Relaxed structures: F-43m BAs(100) on Fm-3m CsH(100)

8 cells of BAs(100) on 5 of CsH(100), with [001] along [01-3]; the film is strained by +4.4% and +4.4% in the plane and −2.4% along its normal. The learned potential PET-MAD placed the film on the substrate, for up to three pairs of terminations. DFT then relaxed up to 6 Å on each side of the interface, with the rest of the substrate held and the rest of the film rigid, and the same atoms of each slab alone.

The interface (80 As, 80 B, 30 Cs and 30 H atoms), relaxed in r2SCAN+rVV10:
220
Lattice="4.4652 8.9303 0 -8.9303 4.4652 0 0 0 56" pbc="T T F"
Cs -2.233 2.231 6.645
Cs -6.698 6.696 6.645
Cs -2.233 6.696 6.645
Cs 2.232 6.696 6.645
Cs -2.233 11.161 6.645
H -4.47 4.459 6.71
H -0.005 4.459 6.71
H -4.47 8.924 6.71
H -0.005 8.924 6.71
H 4.46 8.924 6.71
H -2.241 2.231 9.786
Cs -8.919 4.474 9.8
Cs -4.454 4.474 9.8
Cs 0.012 4.474 9.8
H -6.706 6.696 9.786
H -2.241 6.696 9.786
H 2.224 6.696 9.786
Cs -4.454 8.939 9.8
Cs 0.012 8.939 9.8
H -2.241 11.161 9.786
H 0 0 12.965
Cs -2.233 2.233 12.965
H -4.465 4.465 12.965
H 0 4.465 12.965
Cs -6.698 6.698 12.965
Cs -2.233 6.698 12.965
Cs 2.233 6.698 12.965
H -4.465 8.93 12.965
H 0 8.93 12.965
Cs -2.233 11.163 12.965
Cs 0 0 16.123
H -2.233 2.233 16.123
Cs -4.465 4.465 16.123
Cs 0 4.465 16.123
H -6.698 6.698 16.123
H -2.233 6.698 16.123
H 2.233 6.698 16.123
Cs -4.465 8.93 16.123
Cs 0 8.93 16.123
H -2.233 11.163 16.123
Cs -2.229 2.222 19.228
H -0.017 0.066 19.308
H -0.018 4.466 19.325
Cs -6.694 6.664 19.323
Cs -2.239 6.768 19.296
Cs 2.252 6.786 19.275
H -4.517 8.952 19.346
Cs -2.26 11.206 19.338
H -4.4 4.453 19.443
H 0.005 8.996 19.39
H -2.339 6.732 22.338
H 2.262 7.034 22.283
H -2.187 11.137 22.345
Cs 0.215 4.811 22.43
H -6.864 6.732 22.413
Cs -4.624 8.971 22.524
Cs -4.567 4.735 22.824
Cs -0.303 8.794 22.904
Cs -4.241 13.163 23.12
H -0.847 2.054 24.942
As -1.294 3.422 25.459
As -4.617 2.32 25.604
As 2.089 4.542 25.586
As -3.604 10.464 25.666
B -2.873 2.71 26.685
B 0.436 3.806 26.66
B -5.087 9.351 26.652
B -1.775 10.49 26.671
B -8.225 4.641 27.22
B -3.122 6.322 27.219
B -1.525 6.855 27.216
B 3.571 8.579 27.218
As 0.977 2.127 27.848
As -3.39 4.39 27.895
As -0.143 5.464 27.885
As 3.305 6.63 27.887
As -4.5 7.725 27.862
As -1.265 8.805 27.858
As 2.178 9.974 27.855
As -2.375 12.172 27.908
B -5.114 3.85 29.021
B 1.559 6.068 29.011
B -6.213 7.102 28.983
B 0.481 9.332 28.984
B -0.65 1.571 29.126
B -2.885 8.275 29.141
B -1.749 4.888 29.164
B -3.979 11.565 29.157
As 2.144 4.35 30.179
As -5.675 5.479 30.224
As 1.027 7.71 30.22
As -0.087 11.049 30.181
As -1.201 3.228 30.292
As -2.318 6.584 30.291
As 4.377 8.814 30.281
As -3.434 9.922 30.298
B -2.878 2.675 31.415
B 0.471 3.791 31.415
B -7.343 4.907 31.415
B -3.994 6.023 31.415
B -0.645 7.14 31.415
B 2.704 8.256 31.415
B -5.11 9.372 31.415
B -1.761 10.489 31.415
As 1.03 2.118 32.581
As -3.435 4.35 32.581
As -0.087 5.467 32.581
As 3.262 6.583 32.581
As -4.552 7.699 32.581
As -1.203 8.816 32.581
As 2.146 9.932 32.581
As -2.319 12.164 32.581
B -0.645 1.558 33.747
B -5.11 3.791 33.747
B -1.761 4.907 33.747
B 1.588 6.023 33.747
B -6.226 7.14 33.747
B -2.878 8.256 33.747
B 0.471 9.372 33.747
B -3.994 11.605 33.747
As -1.203 3.234 34.914
As 2.146 4.35 34.914
As -5.668 5.467 34.914
As -2.319 6.583 34.914
As 1.03 7.699 34.914
As 4.379 8.816 34.914
As -3.435 9.932 34.914
As -0.087 11.048 34.914
B -2.878 2.675 36.08
B 0.471 3.791 36.08
B -7.343 4.907 36.08
B -3.994 6.023 36.08
B -0.645 7.14 36.08
B 2.704 8.256 36.08
B -5.11 9.372 36.08
B -1.761 10.489 36.08
As 1.03 2.118 37.246
As -3.435 4.35 37.246
As -0.087 5.467 37.246
As 3.262 6.583 37.246
As -4.552 7.699 37.246
As -1.203 8.816 37.246
As 2.146 9.932 37.246
As -2.319 12.164 37.246
B -0.645 1.558 38.413
B -5.11 3.791 38.413
B -1.761 4.907 38.413
B 1.588 6.023 38.413
B -6.226 7.14 38.413
B -2.878 8.256 38.413
B 0.471 9.372 38.413
B -3.994 11.605 38.413
As -1.203 3.234 39.579
As 2.146 4.35 39.579
As -5.668 5.467 39.579
As -2.319 6.583 39.579
As 1.03 7.699 39.579
As 4.379 8.816 39.579
As -3.435 9.932 39.579
As -0.087 11.048 39.579
B -2.878 2.675 40.745
B 0.471 3.791 40.745
B -7.343 4.907 40.745
B -3.994 6.023 40.745
B -0.645 7.14 40.745
B 2.704 8.256 40.745
B -5.11 9.372 40.745
B -1.761 10.489 40.745
As 1.03 2.118 41.912
As -3.435 4.35 41.912
As -0.087 5.467 41.912
As 3.262 6.583 41.912
As -4.552 7.699 41.912
As -1.203 8.816 41.912
As 2.146 9.932 41.912
As -2.319 12.164 41.912
B -0.645 1.558 43.078
B -5.11 3.791 43.078
B -1.761 4.907 43.078
B 1.588 6.023 43.078
B -6.226 7.14 43.078
B -2.878 8.256 43.078
B 0.471 9.372 43.078
B -3.994 11.605 43.078
As -1.21 3.233 44.177
As 2.159 4.355 44.177
As -3.443 9.931 44.177
As -0.074 11.053 44.177
As -5.649 5.474 44.302
As -2.332 6.581 44.3
As 1.049 7.707 44.302
As 4.366 8.813 44.3
B -2.875 2.678 45.318
B 0.475 3.792 45.268
B -5.108 9.376 45.318
B -1.757 10.49 45.268
B -7.34 4.909 45.454
B -0.643 7.142 45.454
B -3.99 6.028 45.58
B 2.708 8.261 45.58
As 1.013 2.174 46.539
As -0.065 5.416 46.537
As -1.22 8.872 46.539
As -2.298 12.114 46.537
As -3.391 4.226 46.681
As -4.595 7.832 46.685
As 2.103 10.065 46.685
As -5.624 10.924 46.681
B -0.809 2.306 47.506
B -4.944 3.057 47.506
B -1.444 4.218 47.506
B 1.753 5.29 47.506
B -6.539 7.833 47.504
B -3.041 9.004 47.506
B 0.159 10.066 47.504
B -3.677 10.916 47.506
As -0.723 3.4 49.229
As 1.674 4.197 49.226
As -2.956 10.097 49.229
As -0.558 10.895 49.226

The strained slab of F-43m BAs(100) alone (80 As and 80 B atoms), relaxed in r2SCAN+rVV10:
160
Lattice="4.4652 8.9303 0 -8.9303 4.4652 0 0 0 38.4" pbc="T T F"
As -1.386 3.843 7.417
As -3.619 10.541 7.416
As -4.712 2.656 7.553
As 1.987 4.887 7.553
B -2.846 2.72 8.478
B 0.456 3.819 8.477
B -5.077 9.417 8.478
B -1.777 10.518 8.477
B -8.208 4.621 8.989
B -3.093 6.326 8.989
B -1.509 6.854 8.989
B 3.604 8.558 8.989
As 0.98 2.13 9.622
As -4.483 7.751 9.622
As -1.253 8.828 9.622
As 2.214 9.983 9.622
As -3.395 4.407 9.714
As -0.117 5.499 9.714
As 3.304 6.639 9.714
As -2.35 12.197 9.714
B -6.2 7.122 10.756
B 0.498 9.355 10.757
B -0.639 1.601 10.909
B -5.116 3.87 10.852
B 1.582 6.102 10.852
B -2.871 8.299 10.909
B -1.733 4.884 10.965
B -3.966 11.582 10.965
As 2.159 4.369 11.978
As -5.663 5.511 12.024
As 1.035 7.743 12.025
As -0.073 11.067 11.978
As -1.185 3.239 12.091
As -2.308 6.608 12.072
As 4.39 8.84 12.072
As -3.417 9.937 12.091
B -2.865 2.698 13.211
B 0.483 3.815 13.211
B -7.331 4.931 13.211
B -3.982 6.047 13.211
B -0.633 7.163 13.211
B 2.716 8.28 13.211
B -5.098 9.396 13.211
B -1.749 10.512 13.211
As 1.042 2.142 14.377
As -3.423 4.374 14.377
As -0.074 5.491 14.377
As 3.275 6.607 14.377
As -4.54 7.723 14.377
As -1.191 8.839 14.377
As 2.158 9.956 14.377
As -2.307 12.188 14.377
B -0.633 1.582 15.544
B -5.098 3.815 15.544
B -1.749 4.931 15.544
B 1.6 6.047 15.544
B -6.214 7.163 15.544
B -2.865 8.28 15.544
B 0.484 9.396 15.544
B -3.982 11.629 15.544
As -1.191 3.258 16.71
As 2.158 4.374 16.71
As -5.656 5.491 16.71
As -2.307 6.607 16.71
As 1.042 7.723 16.71
As 4.391 8.839 16.71
As -3.423 9.956 16.71
As -0.074 11.072 16.71
B -2.865 2.698 17.876
B 0.483 3.815 17.876
B -7.331 4.931 17.876
B -3.982 6.047 17.876
B -0.633 7.163 17.876
B 2.716 8.28 17.876
B -5.098 9.396 17.876
B -1.749 10.512 17.876
As 1.042 2.142 19.043
As -3.423 4.374 19.043
As -0.074 5.491 19.043
As 3.275 6.607 19.043
As -4.54 7.723 19.043
As -1.191 8.839 19.043
As 2.158 9.956 19.043
As -2.307 12.188 19.043
B -0.633 1.582 20.209
B -5.098 3.815 20.209
B -1.749 4.931 20.209
B 1.6 6.047 20.209
B -6.214 7.163 20.209
B -2.865 8.28 20.209
B 0.484 9.396 20.209
B -3.982 11.629 20.209
As -1.191 3.258 21.375
As 2.158 4.374 21.375
As -5.656 5.491 21.375
As -2.307 6.607 21.375
As 1.042 7.723 21.375
As 4.391 8.839 21.375
As -3.423 9.956 21.375
As -0.074 11.072 21.375
B -2.865 2.698 22.542
B 0.483 3.815 22.542
B -7.331 4.931 22.542
B -3.982 6.047 22.542
B -0.633 7.163 22.542
B 2.716 8.28 22.542
B -5.098 9.396 22.542
B -1.749 10.512 22.542
As 1.042 2.142 23.708
As -3.423 4.374 23.708
As -0.074 5.491 23.708
As 3.275 6.607 23.708
As -4.54 7.723 23.708
As -1.191 8.839 23.708
As 2.158 9.956 23.708
As -2.307 12.188 23.708
B -0.633 1.582 24.874
B -5.098 3.815 24.874
B -1.749 4.931 24.874
B 1.6 6.047 24.874
B -6.214 7.163 24.874
B -2.865 8.28 24.874
B 0.484 9.396 24.874
B -3.982 11.629 24.874
As -1.198 3.257 25.973
As 2.171 4.379 25.973
As -3.431 9.954 25.973
As -0.062 11.077 25.973
As -5.637 5.498 26.098
As -2.319 6.605 26.096
As 1.061 7.731 26.098
As 4.378 8.837 26.096
B -2.863 2.702 27.115
B 0.487 3.816 27.064
B -5.095 9.4 27.115
B -1.745 10.514 27.064
B -7.328 4.933 27.25
B -0.631 7.166 27.25
B -3.978 6.052 27.377
B 2.72 8.284 27.377
As 1.025 2.198 28.335
As -0.053 5.44 28.333
As -1.207 8.896 28.335
As -2.286 12.138 28.333
As -3.379 4.25 28.477
As -4.583 7.856 28.482
As 2.115 10.089 28.482
As -5.611 10.948 28.477
B -0.797 2.33 29.303
B -4.932 3.081 29.302
B -1.432 4.242 29.302
B 1.765 5.314 29.302
B -6.527 7.857 29.3
B -3.029 9.028 29.303
B 0.171 10.09 29.3
B -3.665 10.94 29.302
As -0.711 3.423 31.026
As 1.687 4.221 31.023
As -2.944 10.121 31.026
As -0.546 10.918 31.023

The interface (80 As, 80 B, 30 Cs and 30 H atoms), relaxed in r2SCAN+rVV10:
220
Lattice="4.4652 8.9303 0 -8.9303 4.4652 0 0 0 56" pbc="T T F"
Cs -2.233 2.231 7.244
Cs -6.698 6.696 7.244
Cs -2.233 6.696 7.244
Cs 2.232 6.696 7.244
Cs -2.233 11.161 7.244
H -4.47 4.459 7.309
H -0.005 4.459 7.309
H -4.47 8.924 7.309
H -0.005 8.924 7.309
H 4.46 8.924 7.309
H -2.241 2.231 10.384
Cs -8.919 4.474 10.398
Cs -4.454 4.474 10.398
Cs 0.012 4.474 10.398
H -6.706 6.696 10.384
H -2.241 6.696 10.384
H 2.224 6.696 10.384
Cs -4.454 8.939 10.398
Cs 0.012 8.939 10.398
H -2.241 11.161 10.384
H 0 0 13.564
Cs -2.233 2.233 13.564
H -4.465 4.465 13.564
H 0 4.465 13.564
Cs -6.698 6.698 13.564
Cs -2.233 6.698 13.564
Cs 2.233 6.698 13.564
H -4.465 8.93 13.564
H 0 8.93 13.564
Cs -2.233 11.163 13.564
Cs 0 0 16.721
H -2.233 2.233 16.721
Cs -4.465 4.465 16.721
Cs 0 4.465 16.721
H -6.698 6.698 16.721
H -2.233 6.698 16.721
H 2.233 6.698 16.721
Cs -4.465 8.93 16.721
Cs 0 8.93 16.721
H -2.233 11.163 16.721
Cs 2.207 6.695 19.84
Cs -2.229 11.154 19.839
H 0.009 0.031 19.923
Cs -2.25 2.302 19.939
H 0.037 4.437 19.909
H -4.522 4.497 19.891
Cs -2.236 6.647 19.887
Cs -6.705 6.695 19.875
H 0.002 8.934 19.891
H -4.503 8.905 19.963
H 2.175 6.61 22.844
H -2.15 11.239 22.832
H -2.466 6.754 22.875
H -2.048 2.208 22.998
Cs 0.009 8.982 23.023
Cs -4.566 13.148 23.085
Cs -4.39 9.07 23.221
Cs -0.239 4.89 23.683
Cs -4.212 4.216 23.753
H -7.112 6.826 24.465
B -7.477 6.706 25.613
B -0.14 1.729 26.105
B -2.355 8.415 26.323
B -0.703 8.954 26.354
As -2.612 6.451 26.73
As 0.65 7.501 26.732
As -0.491 10.929 26.742
As -1.48 3.085 26.786
As 1.796 3.961 26.842
As -6.183 5.545 26.843
As 4.076 8.756 26.791
As -3.728 9.852 26.753
B -3.215 2.479 27.897
B -4.345 5.982 27.898
B 2.325 8.181 27.888
B -5.405 9.178 27.899
B -0.994 7.003 28.022
B -2.111 10.386 28.029
B 0.132 3.653 28.055
B -7.692 4.8 28.055
As -3.791 4.223 29.064
As 2.91 6.449 29.066
As 1.793 9.797 29.147
As -0.429 5.337 29.188
As -4.88 7.579 29.172
As -1.549 8.694 29.23
As -2.664 12.051 29.193
As 0.668 1.987 29.255
B -1.012 1.426 30.35
B -5.442 3.674 30.316
B -2.124 4.779 30.304
B 1.255 5.902 30.313
B 0.132 9.249 30.345
B -4.354 11.474 30.306
B -6.569 7.016 30.353
B -3.221 8.132 30.355
As -1.551 3.107 31.5
As 1.798 4.224 31.5
As -6.017 5.34 31.5
As -2.668 6.456 31.5
As 0.681 7.573 31.5
As 4.03 8.689 31.5
As -3.784 9.805 31.5
As -0.435 10.921 31.5
B -3.226 2.548 32.667
B 0.123 3.664 32.667
B -7.691 4.78 32.667
B -4.342 5.897 32.667
B -0.993 7.013 32.667
B 2.355 8.129 32.667
B -5.459 9.245 32.667
B -2.11 10.362 32.667
As 0.681 1.991 33.833
As -3.784 4.224 33.833
As -0.435 5.34 33.833
As 2.914 6.456 33.833
As -4.9 7.573 33.833
As -1.551 8.689 33.833
As 1.798 9.805 33.833
As -2.668 12.038 33.833
B -0.994 1.431 34.999
B -5.459 3.664 34.999
B -2.11 4.78 34.999
B 1.239 5.897 34.999
B -6.575 7.013 34.999
B -3.226 8.129 34.999
B 0.123 9.245 34.999
B -4.342 11.478 34.999
As -1.551 3.107 36.166
As 1.798 4.224 36.166
As -6.017 5.34 36.166
As -2.668 6.456 36.166
As 0.681 7.573 36.166
As 4.03 8.689 36.166
As -3.784 9.805 36.166
As -0.435 10.921 36.166
B -3.226 2.548 37.332
B 0.123 3.664 37.332
B -7.691 4.78 37.332
B -4.342 5.897 37.332
B -0.993 7.013 37.332
B 2.355 8.129 37.332
B -5.459 9.245 37.332
B -2.11 10.362 37.332
As 0.681 1.991 38.498
As -3.784 4.224 38.498
As -0.435 5.34 38.498
As 2.914 6.456 38.498
As -4.9 7.573 38.498
As -1.551 8.689 38.498
As 1.798 9.805 38.498
As -2.668 12.038 38.498
B -0.994 1.431 39.665
B -5.459 3.664 39.665
B -2.11 4.78 39.665
B 1.239 5.897 39.665
B -6.575 7.013 39.665
B -3.226 8.129 39.665
B 0.123 9.245 39.665
B -4.342 11.478 39.665
As -1.551 3.107 40.831
As 1.798 4.224 40.831
As -6.017 5.34 40.831
As -2.668 6.456 40.831
As 0.681 7.573 40.831
As 4.03 8.689 40.831
As -3.784 9.805 40.831
As -0.435 10.921 40.831
B -3.226 2.548 41.997
B 0.123 3.664 41.997
B -7.691 4.78 41.997
B -4.342 5.897 41.997
B -0.993 7.013 41.997
B 2.355 8.129 41.997
B -5.459 9.245 41.997
B -2.11 10.362 41.997
As 0.681 1.991 43.164
As -3.784 4.224 43.164
As -0.435 5.34 43.164
As 2.914 6.456 43.164
As -4.9 7.573 43.164
As -1.551 8.689 43.164
As 1.798 9.805 43.164
As -2.668 12.038 43.164
B -0.994 1.432 44.279
B -5.458 3.664 44.338
B -2.109 4.779 44.303
B 1.24 5.896 44.338
B -3.226 8.13 44.279
B -4.341 11.477 44.303
B -6.575 7.016 44.389
B 0.123 9.248 44.389
As -1.543 3.086 45.424
As -2.675 6.482 45.422
As 4.022 8.714 45.422
As -3.775 9.784 45.424
As 1.782 4.276 45.554
As -6.001 5.295 45.554
As 0.697 7.528 45.554
As -0.45 10.973 45.554
B -3.193 2.689 46.647
B 0.016 3.757 46.647
B -7.722 4.635 46.643
B -4.23 5.8 46.643
B -1.025 6.868 46.643
B 2.468 8.033 46.643
B -5.426 9.386 46.647
B -2.217 10.455 46.647
As 0.646 1.981 47.771
As -4.86 7.587 47.772
As -1.587 8.678 47.771
As 1.838 9.82 47.772
As -3.359 4.367 47.934
As -0.859 5.199 47.938
As -5.592 11.065 47.934
As -3.091 11.897 47.938
B -6.586 7.051 48.581
B 0.112 9.283 48.581
B -1.003 1.471 48.768
B -3.236 8.168 48.768

The strained slab of F-43m BAs(100) alone (80 As and 80 B atoms), relaxed in r2SCAN+rVV10:
160
Lattice="4.4652 8.9303 0 -8.9303 4.4652 0 0 0 35.84" pbc="T T F"
B -0.13 1.729 6.617
B -7.437 6.735 6.616
B -2.363 8.426 6.617
B -0.74 8.968 6.617
As -1.488 3.117 7.179
As 1.746 4.196 7.178
As -6.08 5.347 7.179
As -2.617 6.501 7.179
As 0.617 7.579 7.179
As 4.082 8.734 7.179
As -3.721 9.815 7.178
As -0.487 10.893 7.178
B -3.211 2.513 8.289
B -4.358 5.951 8.289
B 2.34 8.184 8.289
B -5.444 9.21 8.289
B 0.121 3.681 8.444
B -7.688 4.783 8.444
B -0.991 7.015 8.444
B -2.112 10.378 8.444
As -3.784 4.232 9.485
As 2.914 6.464 9.483
As -4.901 7.58 9.535
As 1.797 9.814 9.534
As 0.681 1.999 9.644
As -0.435 5.348 9.6
As -1.552 8.697 9.644
As -2.668 12.045 9.6
B -1.003 1.438 10.743
B -5.447 3.678 10.717
B -2.122 4.786 10.717
B 1.252 5.911 10.717
B -6.566 7.026 10.743
B -3.235 8.136 10.743
B 0.132 9.258 10.743
B -4.355 11.483 10.717
As -1.551 3.116 11.9
As 1.798 4.232 11.9
As -6.016 5.348 11.9
As -2.667 6.465 11.9
As 0.682 7.581 11.9
As 4.031 8.697 11.9
As -3.784 9.814 11.9
As -0.435 10.93 11.9
B -3.226 2.556 13.066
B 0.123 3.672 13.066
B -7.691 4.789 13.066
B -4.342 5.905 13.066
B -0.993 7.021 13.066
B 2.356 8.138 13.066
B -5.458 9.254 13.066
B -2.109 10.37 13.066
As 0.682 2 14.233
As -3.784 4.232 14.233
As -0.435 5.348 14.233
As 2.914 6.465 14.233
As -4.9 7.581 14.233
As -1.551 8.697 14.233
As 1.798 9.814 14.233
As -2.667 12.046 14.233
B -0.993 1.44 15.399
B -5.458 3.672 15.399
B -2.109 4.789 15.399
B 1.24 5.905 15.399
B -6.574 7.021 15.399
B -3.226 8.138 15.399
B 0.123 9.254 15.399
B -4.342 11.487 15.399
As -1.551 3.116 16.566
As 1.798 4.232 16.566
As -6.016 5.348 16.566
As -2.667 6.465 16.566
As 0.682 7.581 16.566
As 4.031 8.697 16.566
As -3.784 9.814 16.566
As -0.435 10.93 16.566
B -3.226 2.556 17.732
B 0.123 3.672 17.732
B -7.691 4.789 17.732
B -4.342 5.905 17.732
B -0.993 7.021 17.732
B 2.356 8.138 17.732
B -5.458 9.254 17.732
B -2.109 10.37 17.732
As 0.682 2 18.898
As -3.784 4.232 18.898
As -0.435 5.348 18.898
As 2.914 6.465 18.898
As -4.9 7.581 18.898
As -1.551 8.697 18.898
As 1.798 9.814 18.898
As -2.667 12.046 18.898
B -0.993 1.44 20.065
B -5.458 3.672 20.065
B -2.109 4.789 20.065
B 1.24 5.905 20.065
B -6.574 7.021 20.065
B -3.226 8.138 20.065
B 0.123 9.254 20.065
B -4.342 11.487 20.065
As -1.551 3.116 21.231
As 1.798 4.232 21.231
As -6.016 5.348 21.231
As -2.667 6.465 21.231
As 0.682 7.581 21.231
As 4.031 8.697 21.231
As -3.784 9.814 21.231
As -0.435 10.93 21.231
B -3.226 2.556 22.397
B 0.123 3.672 22.397
B -7.691 4.789 22.397
B -4.342 5.905 22.397
B -0.993 7.021 22.397
B 2.356 8.138 22.397
B -5.458 9.254 22.397
B -2.109 10.37 22.397
As 0.682 2 23.564
As -3.784 4.232 23.564
As -0.435 5.348 23.564
As 2.914 6.465 23.564
As -4.9 7.581 23.564
As -1.551 8.697 23.564
As 1.798 9.814 23.564
As -2.667 12.046 23.564
B -0.993 1.44 24.678
B -5.458 3.672 24.738
B -2.108 4.788 24.703
B 1.24 5.905 24.738
B -3.226 8.138 24.678
B -4.341 11.485 24.703
B -6.575 7.024 24.789
B 0.123 9.257 24.789
As -1.542 3.094 25.824
As -2.675 6.49 25.822
As 4.023 8.723 25.822
As -3.775 9.792 25.824
As 1.783 4.284 25.954
As -6 5.304 25.954
As 0.697 7.536 25.954
As -0.45 10.982 25.954
B -3.193 2.697 27.047
B 0.016 3.765 27.047
B -7.722 4.644 27.042
B -4.23 5.809 27.042
B -1.024 6.876 27.042
B 2.468 8.041 27.042
B -5.425 9.395 27.047
B -2.217 10.463 27.047
As 0.646 1.989 28.171
As -4.859 7.596 28.171
As -1.586 8.687 28.171
As 1.838 9.828 28.171
As -3.359 4.375 28.334
As -0.858 5.207 28.337
As -5.591 11.073 28.334
As -3.091 11.905 28.337
B -6.585 7.059 28.981
B 0.113 9.292 28.981
B -1.002 1.479 29.168
B -3.235 8.177 29.168
